Relaxed structures from a DFT study of the L12 Al3Sc(111) / 8.1 Cl atoms per nm² / L12 Al3Sc(111) junction

They can include metastable forms and reference structures, such as a clean host or a free molecule. Learned potentials proposed many of the starting structures, and made any amorphous part.

The stack (Al93Cl7Sc31), relaxed in r2SCAN under constraints:
131
Lattice="10.0101 0 0 -5.005 8.669 0 0 0 39" pbc="T T F"
Al 1.668 0 6.5
Sc 6.673 0 6.5
Al -0.834 1.445 6.5
Al 4.171 1.445 6.5
Sc 1.668 2.89 6.5
Al 6.673 2.89 6.5
Al -0.834 4.335 6.5
Al 4.171 4.335 6.5
Sc -3.337 5.779 6.5
Al 1.668 5.779 6.5
Al -0.834 7.224 6.5
Al 4.171 7.224 6.5
Sc 3.337 0 8.859
Al 8.342 0 8.859
Al 0.834 1.445 8.859
Al 5.839 1.445 8.859
Sc -1.668 2.89 8.859
Al 3.337 2.89 8.859
Al 0.834 4.335 8.859
Al 5.839 4.335 8.859
Al -1.668 5.779 8.859
Sc 3.337 5.779 8.859
Al -4.171 7.224 8.859
Al 0.834 7.224 8.859
Al 2.498 1.444 11.228
Al 7.514 1.443 11.215
Al -0.007 2.89 11.233
Sc 5.006 2.887 11.229
Al -2.498 4.338 11.213
Al 2.498 4.336 11.223
Al 4.997 5.783 11.222
Al -2.496 7.237 11.224
Al 2.508 7.212 11.221
Al -0.006 8.667 11.221
Sc -0.002 5.781 11.288
Sc 5.005 8.666 11.252
Sc 1.657 2.893 13.534
Sc -3.322 5.796 13.499
Sc 1.678 8.651 13.496
Al 4.151 1.453 13.626
Al 6.692 2.887 13.581
Al 4.154 4.334 13.604
Al 1.663 0.014 13.683
Al 9.182 1.43 13.679
Al -0.827 4.346 13.696
Al 1.666 5.775 13.687
Al -0.827 7.231 13.691
Al 4.194 7.241 13.678
Al 5.848 1.468 15.789
Al 5.791 4.289 15.761
Al 8.357 0.046 16.024
Al 0.809 1.404 16.043
Al 3.374 2.882 15.964
Al 0.889 4.231 16.036
Al -1.792 5.799 16.035
Al -4.172 7.275 16.005
Al 0.919 7.316 15.986
Sc 8.299 2.935 16.19
Sc 3.356 5.782 16.195
Sc -1.605 8.666 16.258
Al 0.05 5.798 18.004
Sc 6.038 4.973 18.413
Sc 5.996 1.253 18.538
Cl 7.894 3.075 18.75
Cl 3.721 5.878 18.655
Cl 3.782 0.174 18.787
Cl 1.475 2.723 19.573
Cl 4.886 3.131 19.659
Cl 2.306 8.554 20.021
Cl -3.26 6.497 20.14
Al 0.072 5.876 20.737
Al 1.786 2.815 21.718
Sc -3.109 5.748 22.595
Sc 1.839 8.556 22.555
Al 6.935 2.821 22.719
Al -0.598 4.197 22.71
Al 1.861 5.561 22.709
Al -0.742 7.361 22.737
Al 1.866 0.149 22.829
Al -0.553 1.46 22.776
Al 4.261 1.458 22.78
Al 4.249 4.207 22.769
Al 4.271 7.001 22.788
Al 0.217 2.823 25.05
Al 2.685 1.413 25.097
Al 7.702 1.366 25.057
Al -2.296 4.271 25.056
Al 2.676 4.252 25.052
Al 5.205 5.689 25.09
Al 2.66 7.139 25.077
Al -2.328 7.179 25.083
Al 0.184 8.625 25.072
Sc 5.237 2.828 25.187
Sc 0.156 5.751 25.159
Sc -4.846 8.558 25.167
Al 1.014 1.379 27.484
Al 6.031 1.368 27.493
Sc -1.489 2.826 27.469
Al 3.522 2.825 27.493
Al 1.011 4.277 27.489
Al 6.031 4.285 27.493
Al -1.491 5.715 27.489
Sc 3.518 5.715 27.48
Al -3.983 7.151 27.492
Al 1.02 7.163 27.491
Sc -1.481 8.601 27.48
Al 3.506 8.603 27.486
Al -0.651 1.38 29.858
Al 4.354 1.38 29.858
Sc 1.852 2.825 29.858
Al 6.857 2.825 29.858
Al -0.651 4.27 29.858
Al 4.354 4.27 29.858
Sc -3.154 5.715 29.858
Al 1.852 5.715 29.858
Al -0.651 7.16 29.858
Al 4.354 7.16 29.858
Al -3.154 8.605 29.858
Sc 1.852 8.605 29.858
Al 2.686 1.38 32.217
Al 7.691 1.38 32.217
Al 0.183 2.825 32.217
Sc 5.188 2.825 32.217
Al -2.319 4.27 32.217
Al 2.686 4.27 32.217
Sc 0.183 5.715 32.217
Al 5.188 5.715 32.217
Al -2.319 7.16 32.217
Al 2.686 7.16 32.217
Sc -4.822 8.605 32.217
Al 0.183 8.605 32.217

The stack (Al93Cl7Sc31), relaxed in r2SCAN under constraints:
131
Lattice="10.0101 0 0 -5.005 8.669 0 0 0 39" pbc="T T F"
Al 1.668 0 6.5
Sc 6.673 0 6.5
Al -0.834 1.445 6.5
Al 4.171 1.445 6.5
Sc 1.668 2.89 6.5
Al 6.673 2.89 6.5
Al -0.834 4.335 6.5
Al 4.171 4.335 6.5
Sc -3.337 5.779 6.5
Al 1.668 5.779 6.5
Al -0.834 7.224 6.5
Al 4.171 7.224 6.5
Sc 3.337 0 8.859
Al 8.342 0 8.859
Al 0.834 1.445 8.859
Al 5.839 1.445 8.859
Sc -1.668 2.89 8.859
Al 3.337 2.89 8.859
Al 0.834 4.335 8.859
Al 5.839 4.335 8.859
Al -1.668 5.779 8.859
Sc 3.337 5.779 8.859
Al -4.171 7.224 8.859
Al 0.834 7.224 8.859
Al 7.516 1.449 11.22
Al 2.497 1.451 11.234
Sc 5.012 2.884 11.24
Al -2.499 4.335 11.22
Al 2.493 4.329 11.243
Al 4.995 5.775 11.219
Al -2.499 7.237 11.22
Al 2.509 7.211 11.209
Al -0.016 8.666 11.216
Sc -0.002 0.005 11.252
Al -0.003 2.891 11.254
Sc -0.006 5.776 11.261
Sc -3.336 5.793 13.506
Sc 1.659 8.643 13.48
Al 4.169 1.448 13.621
Sc 1.66 2.87 13.618
Al 6.7 2.883 13.63
Al 4.173 4.311 13.619
Al 1.66 5.766 13.628
Al -0.822 7.197 13.65
Al 4.173 7.226 13.631
Al -3.312 8.649 13.619
Al 9.16 1.439 13.72
Al -0.855 4.322 13.69
Al 5.883 1.448 15.842
Al 5.806 4.32 15.831
Al 0.85 4.38 15.924
Al 0.896 7.321 15.94
Al 3.32 8.659 15.906
Al 0.862 1.327 16.045
Al 3.402 2.867 15.975
Al -1.815 5.767 16.003
Al 5.817 7.248 15.967
Sc 3.319 5.786 16.101
Sc -1.608 8.632 16.136
Sc -1.667 2.906 16.431
Al -0.007 5.885 17.948
Cl 0.195 1.98 18.116
Sc 5.573 4.941 18.548
Sc 5.539 1.354 18.617
Cl 3.435 6.071 18.608
Cl 3.412 0.161 18.697
Cl 7.361 3.18 18.959
Cl 4.174 3.16 19.613
Cl 2.041 8.639 19.873
Cl -3.373 6.487 20.031
Al 0.052 5.915 20.669
Sc 1.818 8.602 22.445
Sc -3.107 5.786 22.506
Al 1.878 2.848 22.596
Al 6.9 2.866 22.593
Al -0.616 4.216 22.592
Al 1.891 5.647 22.585
Al -0.76 7.407 22.644
Al 1.867 0.105 22.736
Al -0.607 1.439 22.653
Al 4.324 1.477 22.705
Al 4.338 4.298 22.695
Al 4.288 7.121 22.666
Al 0.196 2.853 24.945
Al -2.295 4.306 24.949
Al 2.687 1.442 25.002
Al 7.698 1.405 24.953
Al 2.684 4.301 24.964
Al 5.204 5.74 24.989
Al -2.328 7.213 25
Al 2.663 7.182 24.964
Al 0.182 8.667 24.98
Sc 5.236 2.874 25.118
Sc 0.157 5.791 25.057
Sc -4.843 8.6 25.102
Al 1.018 1.429 27.391
Al 6.029 1.41 27.405
Sc -1.49 2.868 27.367
Al 3.516 2.87 27.404
Al 1.014 4.315 27.386
Al 6.031 4.33 27.404
Al -1.487 5.757 27.393
Sc 3.518 5.761 27.38
Al -3.981 7.197 27.409
Al 1.018 7.202 27.396
Sc -1.481 8.646 27.387
Al 3.504 8.648 27.397
Al -0.651 1.423 29.765
Al 4.354 1.423 29.765
Sc 1.851 2.868 29.765
Al 6.856 2.868 29.765
Al -0.651 4.313 29.765
Al 4.354 4.313 29.765
Sc -3.154 5.758 29.765
Al 1.851 5.758 29.765
Al -0.651 7.203 29.765
Al 4.354 7.203 29.765
Al -3.154 8.648 29.765
Sc 1.851 8.648 29.765
Al 2.685 1.423 32.125
Al 7.69 1.423 32.125
Al 0.183 2.868 32.125
Sc 5.188 2.868 32.125
Al -2.32 4.313 32.125
Al 2.685 4.313 32.125
Sc 0.183 5.758 32.125
Al 5.188 5.758 32.125
Al -2.32 7.203 32.125
Al 2.685 7.203 32.125
Sc -4.822 8.648 32.125
Al 0.183 8.648 32.125

The stack (Al93Cl7Sc31), relaxed in r2SCAN under constraints:
131
Lattice="10.0101 0 0 -5.005 8.669 0 0 0 39" pbc="T T F"
Al 1.668 0 6.5
Sc 6.673 0 6.5
Al -0.834 1.445 6.5
Al 4.171 1.445 6.5
Sc 1.668 2.89 6.5
Al 6.673 2.89 6.5
Al -0.834 4.335 6.5
Al 4.171 4.335 6.5
Sc -3.337 5.779 6.5
Al 1.668 5.779 6.5
Al -0.834 7.224 6.5
Al 4.171 7.224 6.5
Sc 3.337 0 8.859
Al 8.342 0 8.859
Al 0.834 1.445 8.859
Al 5.839 1.445 8.859
Sc -1.668 2.89 8.859
Al 3.337 2.89 8.859
Al 0.834 4.335 8.859
Al 5.839 4.335 8.859
Al -1.668 5.779 8.859
Sc 3.337 5.779 8.859
Al -4.171 7.224 8.859
Al 0.834 7.224 8.859
Sc 0.003 0.001 11.216
Al 5.001 0.002 11.227
Al 2.505 1.443 11.234
Al 7.512 1.455 11.225
Al 0.004 2.888 11.226
Sc 5.005 2.888 11.247
Al 2.505 4.34 11.234
Al 7.51 4.326 11.224
Al 5 5.777 11.226
Al -2.502 7.23 11.226
Al 2.503 7.22 11.225
Sc -0.003 5.78 11.266
Sc 6.681 0.009 13.536
Sc 6.675 5.774 13.54
Al 1.649 0.004 13.635
Al -0.821 1.441 13.609
Sc 1.682 2.892 13.567
Al 6.65 2.888 13.633
Al -0.826 4.323 13.63
Al 4.181 4.321 13.644
Al 1.651 5.78 13.648
Al -0.843 7.232 13.641
Al 4.177 7.233 13.6
Al 4.169 1.464 13.657
Al 8.408 0.023 15.899
Al -1.653 5.768 15.921
Al 0.823 7.322 15.903
Al 5.797 7.256 15.923
Al 0.785 1.4 15.97
Al 5.826 1.461 15.977
Al 0.864 4.214 16.006
Al 5.818 4.354 15.959
Al 3.399 2.897 16.064
Sc 8.301 2.898 16.103
Sc 3.307 5.803 16.075
Sc -1.693 8.661 16.138
Al 0.975 5.835 18.04
Al -1.824 6.358 18.429
Sc 5.771 2.877 18.567
Cl 8.231 2.924 18.631
Cl 3.111 6.329 18.621
Cl -2.06 8.541 18.722
Cl 6.229 5.519 19.361
Cl 6.115 0.551 19.563
Cl 3.54 3.184 19.848
Cl 0.468 1.195 20.344
Al -0.147 5.492 20.423
Sc 1.46 8.477 22.012
Sc 1.522 2.747 22.069
Al 4.081 4.192 22.118
Sc 6.582 5.57 22.075
Al 8.933 1.233 22.236
Al 6.56 2.713 22.227
Al 1.683 5.624 22.248
Al 4.04 7.014 22.202
Al -1.06 7.143 22.229
Al -3.459 8.428 22.226
Al 3.958 1.18 22.345
Al -1.06 4.009 22.316
Al -0.15 2.676 24.534
Al 2.349 4.131 24.53
Al 4.87 5.592 24.531
Al 2.353 7.043 24.53
Al 2.332 1.246 24.556
Al 7.319 1.223 24.558
Sc 4.834 2.691 24.597
Al 7.341 4.124 24.558
Sc -0.147 5.571 24.635
Al -2.656 7.008 24.573
Al -0.159 8.463 24.569
Sc 4.854 8.471 24.622
Al 5.685 1.223 26.942
Sc 8.194 2.673 26.92
Al 5.687 4.121 26.949
Sc 3.18 5.564 26.913
Sc -1.83 8.449 26.943
Al 0.684 1.233 26.952
Al 3.185 2.672 26.951
Al 0.683 4.119 26.952
Al -1.825 5.563 26.955
Al 0.68 7.016 26.957
Al 5.683 6.999 26.951
Al 3.174 8.455 26.953
Al 4.016 1.226 29.316
Al 9.021 1.226 29.316
Sc 1.513 2.671 29.316
Al 6.518 2.671 29.316
Al -0.989 4.116 29.316
Al 4.016 4.116 29.316
Al 1.513 5.561 29.316
Sc 6.518 5.561 29.316
Al -0.989 7.006 29.316
Al 4.016 7.006 29.316
Al -3.492 8.451 29.316
Sc 1.513 8.451 29.316
Al 2.347 1.226 31.675
Al 7.352 1.226 31.675
Al -0.155 2.671 31.675
Sc 4.85 2.671 31.675
Al 2.347 4.116 31.675
Al 7.352 4.116 31.675
Sc -0.155 5.561 31.675
Al 4.85 5.561 31.675
Al -2.658 7.006 31.675
Al 2.347 7.006 31.675
Al -0.155 8.451 31.675
Sc 4.85 8.451 31.675

The stack (Al93Cl7Sc31), relaxed in r2SCAN under constraints:
131
Lattice="10.0101 0 0 -5.005 8.669 0 0 0 39" pbc="T T F"
Al 1.668 0 6.5
Sc 6.673 0 6.5
Al -0.834 1.445 6.5
Al 4.171 1.445 6.5
Sc 1.668 2.89 6.5
Al 6.673 2.89 6.5
Al -0.834 4.335 6.5
Al 4.171 4.335 6.5
Sc -3.337 5.779 6.5
Al 1.668 5.779 6.5
Al -0.834 7.224 6.5
Al 4.171 7.224 6.5
Sc 3.337 0 8.859
Al 8.342 0 8.859
Al 0.834 1.445 8.859
Al 5.839 1.445 8.859
Sc -1.668 2.89 8.859
Al 3.337 2.89 8.859
Al 0.834 4.335 8.859
Al 5.839 4.335 8.859
Al -1.668 5.779 8.859
Sc 3.337 5.779 8.859
Al -4.171 7.224 8.859
Al 0.834 7.224 8.859
Sc 0.002 -0.001 11.239
Al 2.501 1.443 11.224
Al 7.513 1.438 11.224
Al -0.011 2.89 11.23
Sc 5.008 2.885 11.241
Al -2.497 4.33 11.216
Al 2.5 4.338 11.219
Al 4.992 5.782 11.219
Al -2.498 7.233 11.216
Al 2.504 7.219 11.235
Al -0.002 8.666 11.228
Sc -0.003 5.78 11.273
Sc 6.667 0 13.547
Sc 1.658 2.892 13.518
Sc -3.329 5.799 13.489
Al 4.156 1.464 13.64
Al 6.7 2.897 13.603
Al 4.148 4.345 13.602
Al 1.649 0.015 13.658
Al 9.173 1.44 13.667
Al -0.83 4.345 13.685
Al 1.66 5.784 13.673
Al -0.831 7.223 13.663
Al 4.18 7.25 13.667
Al 5.795 4.326 15.76
Al 5.853 1.481 15.921
Al 3.354 2.884 15.935
Al 8.378 0.042 15.995
Al 0.794 1.404 16.004
Al 0.897 4.215 15.997
Al -1.801 5.81 15.977
Al 0.892 7.302 15.976
Al 5.81 7.255 15.989
Sc 3.33 5.776 16.206
Sc -1.647 8.659 16.153
Sc -1.696 2.968 16.258
Al 0.025 5.729 17.936
Al 5.351 0.962 18.376
Sc 5.929 4.756 18.469
Cl 3.629 5.766 18.7
Cl 3.365 0.06 18.76
Cl 7.954 3.261 18.788
Cl 4.726 2.812 19.506
Cl 6.851 0.062 19.715
Cl -3.328 6.421 20.016
Cl 0.638 1.656 20.634
Al 0.147 5.782 20.627
Sc 1.762 8.668 22.428
Al -0.799 1.471 22.543
Sc 1.777 2.949 22.504
Sc -3.182 5.839 22.497
Al 4.29 1.481 22.628
Al 6.834 2.918 22.58
Al 4.317 4.399 22.612
Al 1.922 5.805 22.575
Al -0.722 7.316 22.615
Al 4.274 7.268 22.623
Al 1.921 0.018 22.73
Al -0.758 4.359 22.661
Al 5.133 0.037 24.934
Al 0.12 2.929 24.908
Al -2.364 4.364 24.941
Al 2.656 4.378 24.937
Al 5.146 5.823 24.937
Al 2.656 7.272 24.932
Sc 0.154 0.052 25.007
Al 2.658 1.5 24.963
Al 7.618 1.464 24.95
Sc 0.156 5.815 25.048
Al -2.353 7.247 24.992
Sc 5.154 2.929 25.054
Sc 3.49 0.034 27.346
Al 8.485 0.032 27.349
Al 0.986 1.479 27.35
Sc -1.512 2.92 27.319
Sc 3.481 5.814 27.329
Al 5.998 1.47 27.353
Al 3.485 2.923 27.362
Al 0.983 4.368 27.358
Al 5.992 4.379 27.358
Al -1.522 5.813 27.363
Al -4.021 7.257 27.355
Al 0.985 7.262 27.361
Al 1.817 0.032 29.721
Sc 6.822 0.032 29.721
Al -0.686 1.477 29.721
Al 4.319 1.477 29.721
Sc 1.817 2.922 29.721
Al 6.822 2.922 29.721
Al -0.686 4.366 29.721
Al 4.319 4.366 29.721
Sc -3.188 5.811 29.721
Al 1.817 5.811 29.721
Al -0.686 7.256 29.721
Al 4.319 7.256 29.721
Sc 0.148 0.032 32.08
Al 5.154 0.032 32.08
Al 2.651 1.477 32.08
Al 7.656 1.477 32.08
Al 0.148 2.922 32.08
Sc 5.154 2.922 32.08
Al -2.354 4.366 32.08
Al 2.651 4.366 32.08
Sc 0.148 5.811 32.08
Al 5.154 5.811 32.08
Al -2.354 7.256 32.08
Al 2.651 7.256 32.08

The stack (Al93Cl7Sc31), relaxed in r2SCAN under constraints:
131
Lattice="10.0101 0 0 -5.005 8.669 0 0 0 39" pbc="T T F"
Al 1.668 0 6.5
Sc 6.673 0 6.5
Al -0.834 1.445 6.5
Al 4.171 1.445 6.5
Sc 1.668 2.89 6.5
Al 6.673 2.89 6.5
Al -0.834 4.335 6.5
Al 4.171 4.335 6.5
Sc -3.337 5.779 6.5
Al 1.668 5.779 6.5
Al -0.834 7.224 6.5
Al 4.171 7.224 6.5
Sc 3.337 0 8.859
Al 8.342 0 8.859
Al 0.834 1.445 8.859
Al 5.839 1.445 8.859
Sc -1.668 2.89 8.859
Al 3.337 2.89 8.859
Al 0.834 4.335 8.859
Al 5.839 4.335 8.859
Al -1.668 5.779 8.859
Sc 3.337 5.779 8.859
Al -4.171 7.224 8.859
Al 0.834 7.224 8.859
Al 2.505 1.438 11.218
Al 7.507 1.447 11.229
Al -0.011 2.889 11.217
Sc 5.003 2.894 11.243
Al -2.499 4.333 11.233
Al 2.507 4.349 11.22
Al 5.004 5.778 11.224
Al -2.498 7.23 11.229
Al 2.51 7.214 11.24
Al 0.007 8.667 11.226
Sc 0 5.781 11.26
Sc -5.001 8.667 11.251
Sc 1.667 2.895 13.5
Al 4.149 1.449 13.616
Al 9.163 1.451 13.628
Al 6.657 2.899 13.626
Al -0.837 4.322 13.642
Al 4.163 4.345 13.639
Sc -3.328 5.815 13.564
Al -0.833 7.228 13.63
Al 4.138 7.202 13.621
Sc 1.66 8.668 13.563
Al 1.638 0.009 13.679
Al 1.649 5.766 13.658
Al 0.778 1.456 15.903
Al 5.733 1.543 15.883
Al 3.316 2.832 15.911
Al 5.848 4.399 15.869
Al -1.63 5.696 15.898
Al 3.45 8.61 15.935
Al 0.82 4.204 15.958
Al 0.824 7.214 15.961
Al 5.764 7.208 16.026
Sc -1.672 8.626 16.111
Sc 8.25 2.823 16.198
Sc 3.275 5.697 16.257
Al 0.095 5.678 17.99
Cl -3.147 7.788 18.002
Sc 6.7 0.219 18.213
Sc 5.315 3.41 18.408
Cl 7.825 2.434 18.732
Cl 3.448 5.011 18.718
Cl 4.698 1.158 19.373
Cl 1.381 2.249 19.476
Cl 6.44 5.086 19.912
Cl 2.78 7.972 20.195
Al -0.096 5.449 20.686
Al 1.615 2.27 21.632
Sc 6.67 5.156 22.411
Sc 1.633 8.009 22.501
Al -0.78 3.687 22.605
Al 1.653 5.034 22.637
Al -1.018 6.875 22.617
Al -3.422 8.204 22.647
Al 4.017 0.927 22.675
Al 9.288 0.999 22.727
Al 6.726 2.257 22.651
Al 3.998 3.643 22.667
Al 4.102 6.416 22.713
Al 7.477 3.748 24.947
Al 7.455 0.837 24.978
Al 2.416 0.876 24.959
Al -0.024 2.322 24.99
Al 2.435 3.719 24.954
Al 4.985 5.151 25
Al 2.423 6.607 24.979
Al -2.585 6.652 24.953
Al -0.066 8.099 24.973
Sc 4.99 2.291 25.092
Sc -0.086 5.244 25.053
Sc 4.909 8.037 25.06
Al 5.784 0.844 27.393
Al 0.768 0.855 27.382
Al 3.274 2.299 27.39
Sc 8.274 2.305 27.375
Al 0.764 3.758 27.389
Al 5.787 3.76 27.391
Al -1.738 5.194 27.386
Sc 3.274 5.191 27.377
Al 0.772 6.639 27.391
Al 5.782 6.624 27.386
Sc -1.732 8.079 27.366
Al 3.265 8.079 27.39
Al 4.109 0.857 29.756
Al 9.115 0.857 29.756
Sc 1.607 2.302 29.756
Al 6.612 2.302 29.756
Al -0.896 3.747 29.756
Al 4.109 3.747 29.756
Al 1.607 5.192 29.756
Sc 6.612 5.192 29.756
Al -0.896 6.637 29.756
Al 4.109 6.637 29.756
Al -3.398 8.081 29.756
Sc 1.607 8.081 29.756
Al 2.441 0.857 32.115
Al 7.446 0.857 32.115
Al -0.061 2.302 32.115
Sc 4.944 2.302 32.115
Al 2.441 3.747 32.115
Al 7.446 3.747 32.115
Sc -0.061 5.192 32.115
Al 4.944 5.192 32.115
Al -2.564 6.637 32.115
Al 2.441 6.637 32.115
Al -0.061 8.081 32.115
Sc 4.944 8.081 32.115

The stack (Al90Cl7Sc30), relaxed in r2SCAN under constraints:
127
Lattice="10.0101 0 0 -5.005 8.669 0 0 0 39" pbc="T T F"
Al 1.668 0 6.5
Sc 6.673 0 6.5
Al -0.834 1.445 6.5
Al 4.171 1.445 6.5
Sc 1.668 2.89 6.5
Al 6.673 2.89 6.5
Al -0.834 4.335 6.5
Al 4.171 4.335 6.5
Sc -3.337 5.779 6.5
Al 1.668 5.779 6.5
Al -0.834 7.224 6.5
Al 4.171 7.224 6.5
Sc 3.337 0 8.859
Al 8.342 0 8.859
Al 0.834 1.445 8.859
Al 5.839 1.445 8.859
Sc -1.668 2.89 8.859
Al 3.337 2.89 8.859
Al 0.834 4.335 8.859
Al 5.839 4.335 8.859
Al -1.668 5.779 8.859
Sc 3.337 5.779 8.859
Al -4.171 7.224 8.859
Al 0.834 7.224 8.859
Sc 0.002 0.003 11.221
Al 5.002 0.005 11.224
Al 2.503 1.439 11.236
Al 7.51 1.46 11.218
Al -0.007 2.894 11.219
Sc 5.001 2.883 11.217
Al -2.493 4.319 11.229
Al 2.505 4.329 11.242
Al 5.022 5.778 11.225
Al -2.494 7.236 11.244
Al 2.509 7.219 11.237
Sc 0.002 5.793 11.263
Al 9.129 1.451 13.546
Sc 6.658 0.035 13.575
Al 4.14 1.454 13.639
Sc 1.623 2.857 13.603
Al 6.667 2.912 13.563
Al -0.836 4.282 13.574
Al 4.168 4.36 13.633
Sc -3.293 5.764 13.61
Al 4.127 7.184 13.62
Al -0.854 7.271 13.646
Al -3.322 8.654 13.631
Al 1.723 5.759 13.697
Al 5.725 7.232 15.733
Al 3.403 2.993 15.773
Al 0.895 7.138 15.831
Al 5.796 1.574 15.915
Al 3.388 8.64 15.889
Al 0.698 1.339 15.952
Sc 8.306 2.863 16.02
Al 0.817 4.315 15.979
Al 5.784 4.317 15.968
Al -1.511 5.721 15.972
Sc 3.334 0.007 16.191
Cl 2.439 7.336 17.582
Cl -1.887 6.739 17.978
Cl 1.689 1.061 18.066
Cl 4.977 0.927 18.36
Cl 1.325 4.359 18.385
Cl 5.016 4.986 18.443
Cl 8.406 2.732 18.647
Sc 3.425 2.985 18.826
Sc -0.066 3.08 20.843
Sc 4.952 5.871 21.045
Al 9.939 0.109 21.142
Sc 4.942 0.219 21.09
Al -2.551 7.368 21.144
Al 2.463 7.426 21.108
Al 7.484 1.507 21.189
Al 2.433 1.61 21.226
Al -0.097 6.015 21.174
Al 4.953 3.026 21.291
Al 2.488 4.471 21.256
Al -2.496 4.618 21.251
Al 6.65 0.154 23.531
Al -0.86 1.6 23.476
Al 1.61 3.052 23.515
Al -0.86 4.512 23.511
Al 4.136 4.498 23.549
Al -3.365 5.957 23.54
Al -0.884 7.375 23.524
Al 4.127 7.412 23.494
Sc 1.63 0.164 23.616
Al 4.125 1.615 23.551
Sc 6.659 3.053 23.566
Sc 1.635 5.949 23.586
Al 3.308 0.17 25.933
Sc 8.31 0.167 25.917
Al 0.79 1.624 25.921
Al 5.806 1.609 25.922
Al -1.693 3.06 25.912
Sc 3.299 3.057 25.921
Al 0.792 4.497 25.919
Al 5.806 4.506 25.922
Al 3.306 5.943 25.925
Sc -1.703 5.951 25.932
Al -4.215 7.38 25.923
Al 0.796 7.401 25.919
Al -0.036 0.169 28.296
Sc 4.969 0.169 28.296
Al 2.467 1.614 28.296
Al 7.472 1.614 28.296
Sc -0.036 3.059 28.296
Al 4.969 3.059 28.296
Al -2.538 4.504 28.296
Al 2.467 4.504 28.296
Al -0.036 5.949 28.296
Sc 4.969 5.949 28.296
Al -2.538 7.393 28.296
Al 2.467 7.393 28.296
Sc 1.633 0.169 30.655
Al 6.638 0.169 30.655
Al -0.87 1.614 30.655
Al 4.135 1.614 30.655
Al 1.633 3.059 30.655
Sc 6.638 3.059 30.655
Al -0.87 4.504 30.655
Al 4.135 4.504 30.655
Al -3.372 5.949 30.655
Sc 1.633 5.949 30.655
Al -0.87 7.393 30.655
Al 4.135 7.393 30.655

One of the parted halves (Al46Cl3Sc16), relaxed in r2SCAN with the first 24 atoms held:
65
Lattice="10.0101 0 0 -5.005 8.669 0 0 0 39" pbc="T T F"
Al 1.668 0 6.5
Sc 6.673 0 6.5
Al -0.834 1.445 6.5
Al 4.171 1.445 6.5
Sc 1.668 2.89 6.5
Al 6.673 2.89 6.5
Al -0.834 4.335 6.5
Al 4.171 4.335 6.5
Sc -3.337 5.779 6.5
Al 1.668 5.779 6.5
Al -0.834 7.224 6.5
Al 4.171 7.224 6.5
Sc 3.337 0 8.859
Al 8.342 0 8.859
Al 0.834 1.445 8.859
Al 5.839 1.445 8.859
Sc -1.668 2.89 8.859
Al 3.337 2.89 8.859
Al 0.834 4.335 8.859
Al 5.839 4.335 8.859
Al -1.668 5.779 8.859
Sc 3.337 5.779 8.859
Al -4.171 7.224 8.859
Al 0.834 7.224 8.859
Sc 0 0 11.215
Al 4.988 0.001 11.236
Al 2.506 1.445 11.227
Al 7.505 1.449 11.226
Al -0.006 2.893 11.228
Sc 5.005 2.889 11.229
Al 2.512 4.348 11.238
Al 7.515 4.319 11.237
Al 5.003 5.775 11.227
Al -2.496 7.229 11.227
Al 2.503 7.216 11.228
Sc 0.001 5.779 11.269
Sc 6.658 0 13.521
Sc 1.676 2.902 13.524
Sc -3.329 5.766 13.522
Al 1.679 0.005 13.603
Al 9.165 1.451 13.602
Al 4.168 7.212 13.603
Al 4.176 1.47 13.674
Al 6.649 2.883 13.672
Al -0.844 4.315 13.68
Al 4.188 4.316 13.674
Al 1.692 5.781 13.678
Al -0.847 7.242 13.679
Al 8.338 0.007 15.817
Al 0.835 1.438 15.815
Al 5.827 7.222 15.814
Al 5.777 1.476 16.004
Al 3.39 2.927 16.009
Al 0.91 4.297 15.985
Al 5.839 4.269 16.003
Al -1.745 5.729 15.99
Al 0.823 7.314 15.982
Sc -1.607 2.831 16.316
Sc 3.347 5.866 16.323
Sc -1.758 8.643 16.319
Al 0.006 5.782 17.971
Sc 10.006 0.001 18.165
Cl 2.384 0.103 18.795
Cl 8.724 2.019 18.795
Cl 3.899 6.549 18.799

One of the parted halves (Al47Cl4Sc15), relaxed in r2SCAN with the first 24 atoms held:
66
Lattice="10.0101 0 0 -5.005 8.669 0 0 0 39" pbc="T T F"
Al 1.56 0.253 29.365
Sc 6.566 0.253 29.365
Al -0.942 1.698 29.365
Al 4.063 1.698 29.365
Sc 1.56 3.142 29.365
Al 6.566 3.142 29.365
Al -0.942 4.587 29.365
Al 4.063 4.587 29.365
Sc -3.445 6.032 29.365
Al 1.56 6.032 29.365
Al -0.942 7.477 29.365
Al 4.063 7.477 29.365
Sc -0.108 0.253 31.724
Al 4.897 0.253 31.724
Al 2.395 1.698 31.724
Al 7.4 1.698 31.724
Al -0.108 3.142 31.724
Sc 4.897 3.142 31.724
Al -2.61 4.587 31.724
Al 2.395 4.587 31.724
Sc -0.108 6.032 31.724
Al 4.897 6.032 31.724
Al -2.61 7.477 31.724
Al 2.395 7.477 31.724
Cl 0.954 6.15 18.469
Cl 2.37 3.275 19.537
Cl 5.684 5.26 19.597
Cl 3.713 8.029 19.653
Sc 3.193 5.616 19.898
Al -0.055 5.889 20.426
Sc 1.593 3.239 21.983
Sc 6.543 5.989 21.953
Al 3.993 7.586 22.142
Al 1.648 0.272 22.158
Al -1.072 4.353 22.204
Al -0.904 7.573 22.208
Al 6.551 0.313 22.29
Al 4.13 1.645 22.308
Al 9.028 1.677 22.305
Al 6.577 3.019 22.33
Al 4.002 4.689 22.432
Al 1.613 6.175 22.366
Al 2.4 1.696 24.548
Al -2.596 7.469 24.518
Al 4.901 0.253 24.589
Al 7.409 1.694 24.618
Al -0.112 3.116 24.571
Al -2.628 4.581 24.584
Al 2.359 4.592 24.616
Al 4.913 6.072 24.59
Al 2.397 7.509 24.614
Sc -0.063 0.242 24.656
Sc 4.877 3.184 24.692
Sc -0.144 5.985 24.65
Sc 3.22 0.246 26.976
Al 8.241 0.257 27
Al 0.734 1.708 26.983
Al 5.735 1.688 26.988
Sc -1.772 3.149 26.993
Al 3.217 3.139 26.999
Al 0.726 4.586 27
Al 5.739 4.602 26.997
Al -1.784 6.033 26.987
Sc 3.227 6.03 26.993
Al -4.271 7.467 26.992
Al 0.724 7.474 26.988
